Relaxed structures: I41md NbAs(001) on P4mm BaTiO3(100)

5 cells of NbAs(001) on 4 of BaTiO3(100), with [120] along [010]; the film is strained by +4.6% and +3.0% in the plane and −3.0% along its normal. The learned potential PET-MAD placed the film on the substrate, for up to three pairs of terminations. DFT then relaxed up to 6 Å on each side of the interface, with the rest of the substrate held and the rest of the film rigid, and the same atoms of each slab alone.

The interface (20 As, 20 Ba, 20 Nb, 60 O and 20 Ti atoms), relaxed in r2SCAN+rVV10:
140
Lattice="7.9523 0 0 0 8.0758 0 0 0 43.2" pbc="T T F"
Ba 0.01 0.02 7.045
Ba 3.986 0.02 7.045
O 1.981 1.968 7
O 5.957 1.968 7
Ba 0.01 4.058 7.045
Ba 3.986 4.058 7.045
O 1.981 6.006 7
O 5.957 6.006 7
O 3.968 1.98 8.911
O 7.944 1.98 8.911
Ti 2.004 2.074 8.893
Ti 5.98 2.074 8.893
O 1.986 3.969 8.903
O 5.962 3.969 8.903
O 3.968 6.018 8.911
O 7.944 6.018 8.911
Ti 2.004 6.112 8.893
Ti 5.98 6.112 8.893
O 1.986 8.007 8.903
O 5.962 8.007 8.903
O 1.986 1.972 10.94
O 5.962 1.972 10.94
O 1.986 6.01 10.94
O 5.962 6.01 10.94
Ba 0.004 0.014 10.95
Ba 3.98 0.014 10.95
Ba 0.004 4.052 10.95
Ba 3.98 4.052 10.95
O 0 1.974 12.911
O 3.976 1.974 12.911
Ti 1.988 2.087 12.911
Ti 5.964 2.087 12.911
O 1.988 3.953 12.911
O 5.964 3.953 12.911
O 0 6.012 12.911
O 3.976 6.012 12.911
Ti 1.988 6.125 12.911
Ti 5.964 6.125 12.911
O 1.988 7.991 12.911
O 5.964 7.991 12.911
Ba 0 0.013 14.899
Ba 3.976 0.013 14.899
O 1.988 1.974 14.899
O 5.964 1.974 14.899
Ba 0 4.051 14.899
Ba 3.976 4.051 14.899
O 1.988 6.012 14.899
O 5.964 6.012 14.899
O 0 1.974 16.887
O 3.976 1.974 16.887
Ti 1.988 2.087 16.887
Ti 5.964 2.087 16.887
O 1.988 3.953 16.887
O 5.964 3.953 16.887
O 0 6.012 16.887
O 3.976 6.012 16.887
Ti 1.988 6.125 16.887
Ti 5.964 6.125 16.887
O 1.988 7.991 16.887
O 5.964 7.991 16.887
Ba 0 0.013 18.875
Ba 3.976 0.013 18.875
O 1.988 1.974 18.875
O 5.964 1.974 18.875
Ba 0 4.051 18.875
Ba 3.976 4.051 18.875
O 1.988 6.012 18.875
O 5.964 6.012 18.875
O 0.013 6.015 20.783
Ti 1.934 6.117 20.85
Ti 5.965 6.128 20.847
O 0.008 1.97 20.903
O 3.988 1.977 20.86
Ti 1.968 2.068 20.874
Ti 5.963 2.078 20.866
O 1.985 3.933 20.878
O 5.984 3.951 20.864
O 3.998 6.016 20.928
O 1.981 7.995 20.868
O 5.977 8.018 20.87
Ba 3.959 0.057 22.793
Ba 3.994 3.968 22.787
O 1.797 5.989 22.798
O 6.161 6.053 22.793
Ba 7.946 0.027 22.887
O 2.006 1.931 22.907
O 5.949 2.046 22.914
Ba 7.951 3.994 22.885
O 3.982 6.04 24.442
Ti 2.147 5.805 24.684
Ti 5.816 6.262 24.676
O 5.721 0.064 24.918
O 0.001 1.999 24.934
O 2.242 3.928 24.921
O 5.985 4.176 24.869
O 1.963 7.887 24.87
Ti 1.959 1.725 24.961
Ti 5.992 2.264 24.951
O 3.978 1.991 25.253
O 7.949 6.031 25.308
Nb 4.776 0.515 26.808
Nb 3.172 3.474 26.811
Nb 6.524 5.042 26.811
Nb 1.415 7.022 26.809
Nb 7.949 1.996 27.046
As 3.973 6.032 27.537
As 2.389 1.191 27.8
As 5.557 2.797 27.802
As 0.888 4.392 27.786
As 7.056 7.676 27.786
Nb 4.738 4.464 29.643
Nb 3.207 7.601 29.641
Nb 6.351 1.177 29.704
Nb 1.594 2.812 29.703
Nb 7.949 6.033 29.697
As 0.812 0.368 30.593
As 3.972 1.994 30.595
As 7.133 3.621 30.593
As 2.385 5.235 30.588
As 5.56 6.83 30.587
Nb 2.382 1.188 32.524
Nb 5.563 2.803 32.524
Nb 0.791 4.418 32.524
Nb 3.972 6.033 32.524
Nb 7.153 7.648 32.524
As 4.768 0.378 33.446
As 7.948 1.993 33.446
As 3.177 3.608 33.446
As 6.358 5.223 33.446
As 1.587 6.839 33.446
Nb 0.792 0.378 35.406
Nb 3.973 1.993 35.406
Nb 7.154 3.608 35.406
Nb 2.382 5.224 35.406
Nb 5.563 6.839 35.406
As 6.357 1.183 36.297
As 1.585 2.798 36.297
As 4.766 4.413 36.297
As 7.947 6.028 36.297
As 3.176 7.644 36.297

The strained slab of I41md NbAs(001) alone (20 As and 20 Nb atoms), relaxed in r2SCAN+rVV10:
40
Lattice="7.9523 0 0 0 8.0758 0 0 0 22.4" pbc="T T F"
Nb 4.78 0.373 6.695
Nb 0.008 1.988 6.695
Nb 3.189 3.603 6.695
Nb 6.37 5.219 6.695
Nb 1.599 6.834 6.695
As 2.394 1.181 6.926
As 5.575 2.796 6.926
As 0.804 4.411 6.926
As 3.985 6.026 6.926
As 7.166 7.641 6.926
Nb 6.374 1.183 8.981
Nb 1.603 2.798 8.981
Nb 4.784 4.413 8.981
Nb 0.013 6.028 8.981
Nb 3.193 7.643 8.981
As 0.807 0.375 9.953
As 3.988 1.99 9.953
As 7.169 3.605 9.953
As 2.398 5.22 9.953
As 5.579 6.835 9.953
Nb 2.398 1.183 11.876
Nb 5.579 2.798 11.876
Nb 0.808 4.413 11.876
Nb 3.989 6.028 11.876
Nb 7.17 7.643 11.876
As 4.784 0.373 12.798
As 0.012 1.988 12.798
As 3.193 3.603 12.798
As 6.374 5.218 12.798
As 1.603 6.834 12.798
Nb 0.808 0.373 14.758
Nb 3.989 1.988 14.758
Nb 7.17 3.603 14.758
Nb 2.399 5.219 14.758
Nb 5.58 6.834 14.758
As 6.373 1.178 15.649
As 1.601 2.793 15.649
As 4.782 4.408 15.649
As 0.011 6.023 15.649
As 3.192 7.638 15.649

The interface (20 As, 20 Ba, 20 Nb, 60 O and 20 Ti atoms), relaxed in r2SCAN+rVV10:
140
Lattice="7.9523 0 0 0 8.0758 0 0 0 43.2" pbc="T T F"
O 0.096 1.929 6.635
O 4.073 1.929 6.635
O 0.096 5.967 6.635
O 4.073 5.967 6.635
O 2.035 3.887 6.657
O 6.011 3.887 6.657
O 2.035 7.925 6.657
O 6.011 7.925 6.657
Ti 1.912 2.096 6.768
Ti 5.888 2.096 6.768
Ti 1.912 6.134 6.768
Ti 5.888 6.134 6.768
Ba 3.957 0.009 8.568
Ba 7.934 0.009 8.568
O 2.011 1.966 8.648
O 5.987 1.966 8.648
Ba 3.957 4.047 8.568
Ba 7.934 4.047 8.568
O 2.011 6.004 8.648
O 5.987 6.004 8.648
O 0.048 1.962 10.635
O 4.024 1.962 10.635
O 2.007 3.935 10.638
O 5.984 3.935 10.638
O 0.048 6 10.635
O 4.024 6 10.635
O 2.007 7.973 10.638
O 5.984 7.973 10.638
Ti 1.919 2.101 10.653
Ti 5.895 2.101 10.653
Ti 1.919 6.139 10.653
Ti 5.895 6.139 10.653
Ba 0 0.013 12.621
Ba 3.976 0.013 12.621
O 1.988 1.974 12.621
O 5.964 1.974 12.621
Ba 0 4.051 12.621
Ba 3.976 4.051 12.621
O 1.988 6.012 12.621
O 5.964 6.012 12.621
O 0 1.974 14.609
O 3.976 1.974 14.609
Ti 1.988 2.087 14.609
Ti 5.964 2.087 14.609
O 1.988 3.953 14.609
O 5.964 3.953 14.609
O 0 6.012 14.609
O 3.976 6.012 14.609
Ti 1.988 6.125 14.609
Ti 5.964 6.125 14.609
O 1.988 7.991 14.609
O 5.964 7.991 14.609
Ba 0 0.013 16.597
Ba 3.976 0.013 16.597
O 1.988 1.974 16.597
O 5.964 1.974 16.597
Ba 0 4.051 16.597
Ba 3.976 4.051 16.597
O 1.988 6.012 16.597
O 5.964 6.012 16.597
O 0 1.974 18.585
O 3.976 1.974 18.585
Ti 1.988 2.087 18.585
Ti 5.964 2.087 18.585
O 1.988 3.953 18.585
O 5.964 3.953 18.585
O 0 6.012 18.585
O 3.976 6.012 18.585
Ti 1.988 6.125 18.585
Ti 5.964 6.125 18.585
O 1.988 7.991 18.585
O 5.964 7.991 18.585
Ba 0.046 0.001 20.57
Ba 3.931 0.009 20.571
O 1.998 1.975 20.556
O 5.967 1.997 20.638
Ba 0.046 4.047 20.569
Ba 3.928 4.039 20.569
O 1.979 6.012 20.556
O 5.962 6.036 20.638
Ti 5.971 2.041 22.468
Ti 5.955 6.061 22.469
Ti 1.964 2.042 22.643
O 7.92 1.986 22.637
O 1.987 3.981 22.565
O 4.01 6.021 22.637
Ti 2.007 6.079 22.643
O 1.989 8.019 22.563
O 4.053 1.984 22.673
O 5.966 3.994 22.71
O 7.88 6.028 22.672
O 5.964 8.028 22.731
O 1.997 1.968 24.46
O 1.985 6.018 24.461
Ba 3.905 3.961 24.577
Ba 0.064 4.088 24.58
Ba 0.055 8.067 24.554
Ba 3.926 8.057 24.555
O 6.236 2.068 25.192
O 5.697 5.96 25.19
Nb 6.461 2.118 27.096
Nb 5.47 5.911 27.094
Nb 3.583 0.997 27.83
Nb 0.397 7.036 27.826
As 0.998 1.564 27.966
As 4.509 3.515 28.003
As 7.419 4.516 28.006
As 2.98 6.465 27.964
As 5.966 8.051 28.315
Nb 1.988 4.014 28.403
Nb 5.112 1.653 30.109
Nb 6.819 6.372 30.109
Nb 1.987 8.047 30.052
Nb 0.181 3.048 30.161
Nb 3.795 4.978 30.161
As 2.732 2.489 30.946
As 1.245 5.534 30.948
As 7.553 0.692 31.049
As 4.378 7.332 31.048
As 5.964 4.013 31.059
Nb 1.193 1.59 32.946
Nb 4.374 3.205 32.946
Nb 7.555 4.82 32.946
Nb 2.784 6.436 32.946
Nb 5.965 8.051 32.946
As 3.579 0.78 33.868
As 6.76 2.396 33.868
As 1.988 4.011 33.868
As 5.169 5.626 33.868
As 0.398 7.241 33.868
Nb 7.556 0.78 35.828
Nb 2.784 2.396 35.828
Nb 5.965 4.011 35.828
Nb 1.194 5.626 35.828
Nb 4.375 7.241 35.828
As 5.168 1.585 36.719
As 0.396 3.2 36.719
As 3.577 4.816 36.719
As 6.758 6.431 36.719
As 1.987 8.046 36.719
